Relaxed crystal structures

SrGa2Sn3 (P42/mmc), relaxed in r2SCAN:
{"group": "P4_2/mmc", "cell": {"a": 4.572, "c": 16.808}, "sites": [["Sr", "2a", 0, 0, 0], ["Ga", "4i", 0, 0.5, 0.1661], ["Sn", "2e", 0, 0, 0.25], ["Sn", "4h", 0.5, 0.5, 0.0834]]}

SrGa2Sn3 (P42/mmc), relaxed in r2SCAN:
{"group": "P4_2/mmc", "cell": {"a": 4.56, "c": 17.412}, "sites": [["Sr", "2a", 0, 0, 0], ["Sn", "4i", 0, 0.5, 0.1525], ["Sn", "2e", 0, 0, 0.25], ["Ga", "4h", 0.5, 0.5, 0.0693]]}

SrGa2Sn3 (Pnma), relaxed in r2SCAN:
{"group": "Pnma", "cell": {"a": 14.755, "b": 4.598, "c": 9.906}, "sites": [["Sr", "4c", 0.2181, 0.75, 0.0359], ["Sn", "4c", 0.3862, 0.25, 0.1752], ["Sn", "4c", 0.3547, 0.25, 0.8813], ["Ga", "4c", 0.1684, 0.25, 0.8059], ["Sn", "4c", 0.0538, 0.25, 0.0245], ["Ga", "4c", 0.0681, 0.25, 0.2984]]}

SrGa2Sn3 (C2/m), relaxed in r2SCAN:
{"group": "C2/m", "cell": {"a": 12.217, "b": 4.554, "c": 12.43, "beta": 95.6}, "sites": [["Sr", "4i", 0.1914, 0.5, 0.221], ["Sn", "4i", 0.1192, 0, 1.0055], ["Ga", "4i", 0.3456, 0, 0.1013], ["Sn", "4i", 0.4213, 0, 0.3114], ["Sn", "4i", 0.2283, 0, 0.433], ["Ga", "4i", 1.0057, 0, 0.3987]]}

SrGa2Sn3 (P6522), relaxed in r2SCAN:
{"group": "P6_522", "cell": {"a": 6.338, "c": 30.154}, "sites": [["Sr", "6b", 0.8759, 0.7518, 0.75], ["Sn", "6b", 0.211, 0.422, 0.75], ["Sn", "12c", 0.7209, 0.1688, 0.7889], ["Ga", "12c", 0.4766, 0.6969, 0.8192]]}

SrGa2Sn3 (Pnma), relaxed in r2SCAN:
{"group": "Pnma", "cell": {"a": 14.826, "b": 4.587, "c": 9.792}, "sites": [["Sr", "4c", 0.2184, 0.75, 0.0331], ["Sn", "4c", 0.3792, 0.25, 0.1656], ["Ga", "4c", 0.3426, 0.25, 0.8855], ["Ga", "4c", 0.1723, 0.25, 0.8048], ["Sn", "4c", 0.0539, 0.25, 0.0177], ["Sn", "4c", 0.0737, 0.25, 0.3114]]}

SrGa2Sn3 (Pnma), relaxed in r2SCAN:
{"group": "Pnma", "cell": {"a": 13.98, "b": 4.608, "c": 10.704}, "sites": [["Sr", "4c", 0.1598, 0.75, 0.8109], ["Ga", "4c", 0.0094, 0.25, 0.6909], ["Sn", "4c", 0.0438, 0.25, 0.9515], ["Ga", "4c", 0.2039, 0.25, 0.0888], ["Sn", "4c", 0.1838, 0.25, 0.5635], ["Sn", "4c", 0.0931, 0.25, 0.315]]}

SrGa2Sn3 (Cmcm), relaxed in r2SCAN:
{"group": "Cmcm", "cell": {"a": 4.593, "b": 31.318, "c": 4.789}, "sites": [["Sr", "4c", 0, 0.1527, 0.25], ["Sn", "4c", 0, 0.0253, 0.25], ["Ga", "4c", 0, 0.5698, 0.25], ["Sn", "4c", 0, 0.3877, 0.25], ["Sn", "4c", 0, 0.297, 0.25], ["Ga", "4c", 0, 0.7478, 0.25]]}

SrGa2Sn3 (Pmn21), relaxed in r2SCAN:
{"group": "Pmn2_1", "cell": {"a": 4.573, "b": 14.769, "c": 9.86}, "sites": [["Sr", "2a", 0, 0.0368, 0.533], ["Sn", "2a", 0, 0.1299, 0.1613], ["Ga", "2a", 0, 0.0901, 0.8837], ["Ga", "2a", 0, 0.9209, 0.8011], ["Sn", "2a", 0, 0.7964, 0.005], ["Sn", "2a", 0, 0.8325, 0.2957], ["Sr", "2a", 0, 0.5514, 0.9389], ["Sn", "2a", 0, 0.64, 0.3419], ["Ga", "2a", 0, 0.5964, 0.6086], ["Sn", "2a", 0, 0.4132, 0.6808], ["Ga", "2a", 0, 0.2936, 0.4706], ["Sn", "2a", 0, 0.3253, 0.1977]]}

SrGa2Sn3 (Pmc21), relaxed in r2SCAN:
{"group": "Pmc2_1", "cell": {"a": 4.574, "b": 9.858, "c": 14.741}, "sites": [["Sr", "2b", 0.5, 0.7813, 0.208], ["Sn", "2a", 0, 0.8999, 0.3863], ["Ga", "2a", 0, 0.6324, 0.3381], ["Ga", "2a", 0, 0.5579, 0.1658], ["Sn", "2a", 0, 0.7614, 0.0412], ["Sn", "2a", 0, 0.0507, 0.0785], ["Sr", "2a", 0, 0.3079, 0.2934], ["Sn", "2b", 0.5, 0.4191, 0.1162], ["Ga", "2b", 0.5, 0.144, 0.1509], ["Sn", "2b", 0.5, 0.0616, 0.3319], ["Ga", "2b", 0.5, 0.2726, 0.4508], ["Sn", "2b", 0.5, 0.5467, 0.4203]]}
